Relaxed surfaces of N2SrF2Ca3 (R-3m)

Miller indices refer to the conventional cell with roughly a = 3.6 Å, c = 69.7 Å. A slab's termination, or an adsorbate's site, needn't be the most stable one. Unless it was free, the lattice is the bulk crystal's, which may come from another functional.

A (1 0 -1 16) slab (30 Ca, 20 F, 20 N and 10 Sr atoms), relaxed in r2SCAN:
80
Lattice="3.5815 0 0 0 28.7415 0 0 0 26.0188" pbc="T T F"
Sr 0 25.076 7.62
Sr 0 28.517 7.749
N 1.791 26.732 7.809
F 1.791 2.113 7.869
Ca 0 4.017 7.95
F 1.791 23.088 8.007
N 1.791 5.505 8.148
Ca 0 11.008 8.112
Ca 0 18.021 8.063
Ca 0 21.138 8.139
Ca 0 7.132 8.194
F 1.791 9.131 8.211
N 1.791 12.491 8.225
Ca 0 14.121 8.21
F 1.791 16.136 8.175
N 1.791 19.504 8.167
F 0 24.868 10.305
Sr 1.791 26.904 10.279
N 0 28.678 10.299
Sr 1.791 1.703 10.413
F 0 3.773 10.417
Ca 1.791 5.692 10.466
Ca 1.791 12.745 10.535
F 0 17.858 10.527
Ca 1.791 19.795 10.472
N 0 21.398 10.494
Ca 1.791 23.02 10.532
N 0 7.303 10.567
F 0 10.809 10.58
N 0 14.347 10.565
Ca 1.791 15.956 10.624
Ca 1.791 8.909 10.665
Sr 0 0.04 12.888
Ca 0 7.483 12.942
Ca 0 14.562 12.932
Ca 0 21.637 12.855
N 1.791 23.236 12.944
N 1.791 1.785 13.009
F 1.791 5.586 13.032
F 1.791 12.619 13.038
N 1.791 16.156 13.009
F 1.791 19.693 12.98
F 1.791 26.726 12.987
Sr 0 3.53 13.131
N 1.791 9.075 13.075
Ca 0 17.75 13.086
Ca 0 24.829 13.077
Ca 0 10.674 13.164
Ca 1.791 16.356 15.395
F 0 21.503 15.439
Ca 1.791 23.403 15.354
Ca 1.791 9.292 15.486
N 0 10.914 15.525
Ca 1.791 12.517 15.547
F 0 14.453 15.492
N 0 17.964 15.454
Ca 1.791 19.567 15.484
N 0 25.009 15.452
Sr 1.791 1.867 15.606
Ca 1.791 26.62 15.553
F 0 28.539 15.601
N 0 3.633 15.72
Sr 1.791 5.408 15.74
F 0 7.444 15.714
F 1.791 16.176 17.843
Ca 0 18.191 17.809
N 1.791 19.82 17.794
F 1.791 23.181 17.808
Ca 0 25.179 17.825
Ca 0 11.174 17.88
N 1.791 12.808 17.852
Ca 0 21.304 17.907
N 1.791 26.807 17.871
F 1.791 9.223 18.012
Ca 0 14.291 17.956
F 1.791 1.457 18.15
Ca 0 28.295 18.069
N 1.791 5.579 18.21
Sr 0 3.795 18.27
Sr 0 7.236 18.398

A (0001) slab (12 Ca, 8 F, 8 N and 4 Sr atoms), relaxed in r2SCAN with the first 18 atoms held:
32
Lattice="3.5815 0 0 0 6.2033 0 0 0 38.9039" pbc="T T F"
F 0 2.068 13.401
F 1.791 5.169 13.401
Ca 1.791 1.034 15.021
Ca 0 4.136 15.021
N 0 0 16.252
N 1.791 3.102 16.252
Ca 0 2.068 17.485
Ca 1.791 5.169 17.485
F 1.791 1.034 19.117
F 0 4.136 19.117
Sr 0 0 20.901
Sr 1.791 3.102 20.901
N 0 2.068 22.303
N 1.791 5.169 22.303
Sr 1.791 1.034 23.705
Sr 0 4.136 23.705
F 0 0 25.488
F 1.791 3.102 25.488
F 0 0.093 8.115
Ca 1.791 5.309 9.269
Ca 0 1.962 9.422
N 0 4.124 10.528
N 1.791 1.045 10.659
Ca 1.791 3.137 11.784
Ca 0 6.177 11.851
Ca 0 2.096 27.051
Ca 1.791 5.135 27.117
N 1.791 1.024 28.244
N 0 4.149 28.374
Ca 0 0.107 29.48
Ca 1.791 2.963 29.634
F 0 1.976 30.788

A (1 0 -1 10) slab (24 Ca, 16 F, 16 N and 8 Sr atoms), relaxed in r2SCAN:
64
Lattice="3.5815 0 0 0 25.6773 0 0 0 28.3753" pbc="T T F"
F 0 24.94 8.066
Ca 1.791 0.781 8.184
N 0 2.294 8.695
Ca 1.791 3.789 9.017
Sr 0 20.136 9.329
F 0 5.795 9.495
Ca 1.791 7.586 9.723
N 1.791 21.589 9.803
Sr 0 23.472 9.993
N 0 9.028 10.137
Ca 1.791 10.608 10.451
F 1.791 25.622 10.582
F 0 12.603 10.839
Ca 0 1.874 10.935
Ca 1.791 14.437 11.106
N 1.791 3.447 11.418
N 0 15.877 11.5
Ca 0 4.976 11.781
Ca 1.791 17.477 11.841
F 0 19.314 11.763
F 1.791 6.897 12.121
Sr 1.791 21.415 12.314
Ca 0 8.783 12.44
N 0 23.129 12.664
N 1.791 10.34 12.805
Sr 1.791 24.833 13.083
Ca 0 11.886 13.197
F 0 1.248 13.499
F 1.791 13.8 13.477
Ca 1.791 3.115 13.714
Ca 0 15.696 13.835
N 0 4.668 14.202
N 1.791 17.263 14.174
Ca 1.791 6.235 14.54
Ca 0 18.816 14.662
F 0 8.13 14.898
F 1.791 20.683 14.877
Ca 1.791 10.045 15.179
Sr 0 22.775 15.292
N 0 11.591 15.57
N 1.791 24.479 15.711
Ca 1.791 13.147 15.936
Sr 0 0.516 16.061
F 0 15.034 16.255
Ca 0 4.453 16.535
F 1.791 2.616 16.612
Ca 1.791 16.954 16.594
N 1.791 6.054 16.876
N 0 18.484 16.957
Ca 0 7.494 17.27
Ca 1.791 20.057 17.44
F 1.791 9.328 17.537
F 0 21.986 17.793
Ca 0 11.322 17.924
N 1.791 12.903 18.238
Sr 1.791 24.136 18.383
N 0 0.342 18.573
Ca 0 14.345 18.652
F 1.791 16.136 18.88
Sr 1.791 1.794 19.046
Ca 0 18.142 19.358
N 1.791 19.637 19.68
Ca 0 21.149 20.191
F 1.791 22.668 20.309

A (0001) slab (12 Ca, 8 F, 8 N and 4 Sr atoms), relaxed in r2SCAN with the first 20 atoms held:
32
Lattice="3.5815 0 0 0 6.2033 0 0 0 38.9039" pbc="T T F"
F 0 2.068 13.416
F 1.791 5.169 13.416
Ca 1.791 1.034 15.035
Ca 0 4.136 15.035
N 0 0 16.266
N 1.791 3.102 16.266
Ca 0 2.068 17.498
Ca 1.791 5.169 17.498
F 1.791 1.034 19.117
F 0 4.136 19.117
Ca 0 0 20.736
Ca 1.791 3.102 20.736
N 0 2.068 21.968
N 1.791 5.169 21.968
Ca 1.791 1.034 23.2
Ca 0 4.136 23.2
F 0 0 24.833
F 1.791 3.102 24.833
Sr 0 2.068 26.616
Sr 1.791 5.169 26.616
F 0 0.092 8.128
Ca 1.791 5.309 9.283
Ca 0 1.961 9.437
N 0 4.123 10.543
N 1.791 1.044 10.673
Ca 1.791 3.137 11.799
Ca 0 6.176 11.865
N 1.791 1.024 28.028
N 0 4.151 28.011
Sr 0 0.05 29.407
Sr 1.791 3.045 29.49
F 0 2.036 30.82

A (1 0 -1 16) slab (42 Ca, 28 F, 28 N and 14 Sr atoms), relaxed in r2SCAN with the first 48 atoms held:
112
Lattice="3.5815 0 0 0 28.7415 0 0 0 31.0917" pbc="T T F"
Ca 0 7.51 12.773
F 1.791 5.58 12.867
N 1.791 9.113 12.909
Ca 0 14.554 12.873
Sr 0 0.043 12.971
N 1.791 1.785 13.009
Sr 0 3.527 13.048
Ca 0 10.715 13.046
F 1.791 12.635 12.959
N 1.791 16.156 13.009
Ca 0 21.596 12.973
Ca 0 17.758 13.146
F 1.791 19.677 13.06
N 1.791 23.199 13.11
Ca 0 24.801 13.246
F 1.791 26.731 13.152
Ca 1.791 9.295 15.309
F 0 7.365 15.403
N 0 10.898 15.446
Ca 1.791 16.339 15.409
Sr 1.791 1.829 15.507
N 0 3.57 15.546
F 0 14.42 15.496
N 0 17.941 15.546
Ca 1.791 23.381 15.51
Sr 1.791 5.312 15.584
Ca 1.791 12.501 15.582
F 0 21.462 15.596
N 0 24.984 15.646
Ca 1.791 19.543 15.683
F 0 28.517 15.688
Ca 1.791 26.587 15.782
Ca 0 11.081 17.846
F 1.791 9.151 17.94
Ca 0 18.124 17.946
Sr 0 3.614 18.044
N 1.791 12.683 17.982
F 1.791 16.205 18.032
Ca 0 25.167 18.046
N 1.791 5.355 18.082
Sr 0 7.097 18.121
Ca 0 14.286 18.118
N 1.791 19.726 18.082
F 1.791 23.247 18.132
F 1.791 1.56 18.225
Ca 0 21.328 18.219
N 1.791 26.769 18.183
Ca 0 28.372 18.319
Sr 0 25.037 7.727
Sr 0 28.463 7.819
F 1.791 2.053 7.875
Ca 0 3.971 7.89
N 1.791 26.687 7.907
N 1.791 5.472 8.038
Ca 0 11.063 8
Ca 0 7.104 8.053
F 1.791 9.177 8.071
N 1.791 12.551 8.142
Ca 0 18.066 8.101
F 1.791 23.081 8.131
Ca 0 14.182 8.156
F 1.791 16.193 8.165
N 1.791 19.543 8.242
Ca 0 21.173 8.246
F 0 3.751 10.335
Ca 1.791 5.702 10.348
Sr 1.791 1.662 10.426
N 0 7.318 10.41
F 0 24.848 10.448
Sr 1.791 26.875 10.383
N 0 28.643 10.369
Ca 1.791 8.937 10.503
F 0 10.84 10.454
Ca 1.791 12.773 10.451
N 0 14.38 10.515
Ca 1.791 15.992 10.615
F 0 17.879 10.57
Ca 1.791 19.795 10.554
N 0 21.403 10.608
Ca 1.791 23.016 10.675
Ca 1.791 12.866 20.417
N 0 14.479 20.484
Ca 1.791 16.087 20.538
F 0 18.003 20.522
Ca 1.791 19.89 20.477
F 0 11.034 20.643
N 0 21.502 20.577
Ca 1.791 23.109 20.641
F 0 25.042 20.638
Ca 1.791 26.945 20.589
Ca 1.791 1.439 20.743
Sr 1.791 5.478 20.665
N 0 7.239 20.722
Sr 1.791 9.007 20.709
N 0 28.565 20.682
F 0 3.389 20.757
Ca 0 14.709 22.846
N 1.791 16.339 22.849
F 1.791 19.689 22.926
Ca 0 21.7 22.936
N 1.791 23.331 22.949
Ca 0 0.037 23.039
F 1.791 12.801 22.961
Ca 0 17.816 22.991
F 1.791 26.705 23.021
N 1.791 1.669 23.053
Ca 0 24.819 23.092
Ca 0 3.17 23.202
F 1.791 5.088 23.216
N 1.791 9.195 23.184
Sr 0 7.419 23.273
Sr 0 10.845 23.365
